Relaxed crystal structures

Pb3CdBr8 (P63mc), relaxed in HSE06+D3:
{"group": "P6_3mc", "cell": {"a": 8.669, "c": 12.653}, "sites": [["Pb", "6c", 0.1682, 0.8318, 0], ["Cd", "2b", "1/3", "2/3", 0.2666], ["Br", "2a", 0, 0, 0.1339], ["Br", "2b", "1/3", "2/3", 0.8644], ["Br", "6c", 0.1764, 0.8236, 0.3776], ["Br", "6c", 0.4874, 0.5126, 0.1416]]}

Pb3CdI8 (P63mc), relaxed in HSE06+D3:
{"group": "P6_3mc", "cell": {"a": 8.897, "c": 13.6}, "sites": [["Pb", "6c", 0.1657, 0.8343, 0], ["Cd", "2b", "1/3", "2/3", 0.4984], ["I", "2a", 0, 0, 0.1427], ["I", "2b", "1/3", "2/3", 0.863], ["I", "6c", 0.1771, 0.8229, 0.3669], ["I", "6c", 0.5103, 0.4897, 0.1303]]}

SnS2 (P63mc), relaxed in HSE06+D3:
{"group": "P6_3mc", "cell": {"a": 3.628, "c": 11.479}, "sites": [["Sn", "2b", "1/3", "2/3", 0], ["S", "2a", 0, 0, 0.1262], ["S", "2b", "1/3", "2/3", 0.3739]]}

HfSn3S8 (P63mc), relaxed in HSE06+D3:
{"group": "P6_3mc", "cell": {"a": 7.249, "c": 11.517}, "sites": [["Sn", "6c", 0.1667, 0.8333, 0], ["Hf", "2b", "1/3", "2/3", 0.4975], ["S", "2a", 0, 0, 0.1243], ["S", "2b", "1/3", "2/3", 0.8754], ["S", "6c", 0.1663, 0.8337, 0.3726], ["S", "6c", 0.5005, 0.4995, 0.1261]]}

MgCd3I8 (P63mc), relaxed in HSE06+D3:
{"group": "P6_3mc", "cell": {"a": 8.348, "c": 13.411}, "sites": [["Cd", "6c", 0.1665, 0.8335, 0], ["Mg", "2b", "1/3", "2/3", 0.4996], ["I", "2a", 0, 0, 0.1285], ["I", "2b", "1/3", "2/3", 0.8724], ["I", "6c", 0.1701, 0.8299, 0.3735], ["I", "6c", 0.5036, 0.4964, 0.1262]]}

Mg3RuI8 (P63mc), relaxed in HSE06+D3:
{"group": "P6_3mc", "cell": {"a": 8.069, "c": 13.075}, "sites": [["Mg", "6c", 0.1667, 0.8333, 0], ["Ru", "2b", "1/3", "2/3", 0.4995], ["I", "2a", 0, 0, 0.1307], ["I", "2b", "1/3", "2/3", 0.872], ["I", "6c", 0.1754, 0.8246, 0.3798], ["I", "6c", 0.5088, 0.4912, 0.1194]]}

Mg3OsI8 (P63mc), relaxed in HSE06+D3:
{"group": "P6_3mc", "cell": {"a": 8.081, "c": 13.019}, "sites": [["Mg", "6c", 0.1668, 0.8332, 0], ["Os", "2b", "1/3", "2/3", 0.4996], ["I", "2a", 0, 0, 0.1317], ["I", "2b", "1/3", "2/3", 0.8713], ["I", "6c", 0.176, 0.824, 0.3801], ["I", "6c", 0.5094, 0.4906, 0.119]]}

Zn3RuI8 (P63mc), relaxed in HSE06+D3:
{"group": "P6_3mc", "cell": {"a": 7.954, "c": 12.858}, "sites": [["Zn", "6c", 0.1671, 0.8329, 0], ["Ru", "2b", "1/3", "2/3", 0.5001], ["I", "2a", 0, 0, 0.1308], ["I", "2b", "1/3", "2/3", 0.8713], ["I", "6c", 0.1732, 0.8268, 0.3821], ["I", "6c", 0.5062, 0.4938, 0.1179]]}

Mg3RuI8 (P-3m1), relaxed in HSE06+D3:
{"group": "P-3m1", "cell": {"a": 8.07, "c": 6.518}, "sites": [["Ru", "1a", 0, 0, 0], ["Mg", "3e", 0.5, 0, 0], ["I", "2d", "1/3", "2/3", 0.7361], ["I", "6i", 0.1582, 0.8418, 0.239]]}

Mg3RuI8 (R-3m), relaxed in HSE06+D3:
{"group": "R-3m", "cell": {"a": 8.09, "c": 19.654}, "sites": [["Ru", "3a", 0, 0, 0], ["Mg", "9d", 0.5, 0, 0.5], ["I", "6c", 0, 0, 0.2518], ["I", "18h", 0.1586, 0.8414, 0.079]]}

Mg3RuI8 (P2/m), relaxed in HSE06+D3:
{"group": "P2/m", "cell": {"a": 13.961, "b": 4.031, "c": 6.55, "beta": 90.31}, "sites": [["Ru", "1a", 0, 0, 0], ["Mg", "1d", 0.5, 0, 0], ["Mg", "2n", 0.2469, 0.5, 0.0068], ["I", "2n", 0.9256, 0.5, 0.2231], ["I", "2m", 0.1551, 0, 0.2478], ["I", "2n", 0.4158, 0.5, 0.2546], ["I", "2m", 0.6708, 0, 0.2518]]}
